Relaxed surfaces of BSe3Mo (P-3m1)

Miller indices refer to the conventional cell with roughly a = 3.3 Å, c = 20.0 Å. A slab's termination, or an adsorbate's site, needn't be the most stable one. Unless it was free, the lattice is the bulk crystal's, which may come from another functional.

A (0001) slab (2 B, 2 Mo and 6 Se atoms), relaxed in r2SCAN+rVV10 with the first 3 atoms held:
10
Lattice="3.287 0 0 -1.6435 2.8466 0 0 0 31.3465" pbc="T T F"
Se 0 1.898 13.853
Mo 1.644 0.949 15.517
Se 0 1.898 17.18
Se 1.644 0.949 7.291
Mo 0 1.898 8.954
Se 1.644 0.949 10.618
Se 1.644 0.949 20.541
B 0 0 21.451
B 0 0 23.13
Se 0 1.898 24.04

A (0001) slab (2 B, 2 Mo and 6 Se atoms), relaxed in r2SCAN+rVV10:
10
Lattice="3.287 0 0 -1.6435 2.8466 0 0 0 31.482" pbc="T T F"
Se 0 1.898 7.304
Mo 1.644 0.949 8.967
Se 0 1.898 10.631
Se 1.644 0.949 13.993
B 0 0 14.902
B 0 0 16.58
Se 0 1.898 17.489
Se 1.644 0.949 20.851
Mo 0 1.898 22.515
Se 1.644 0.949 24.178
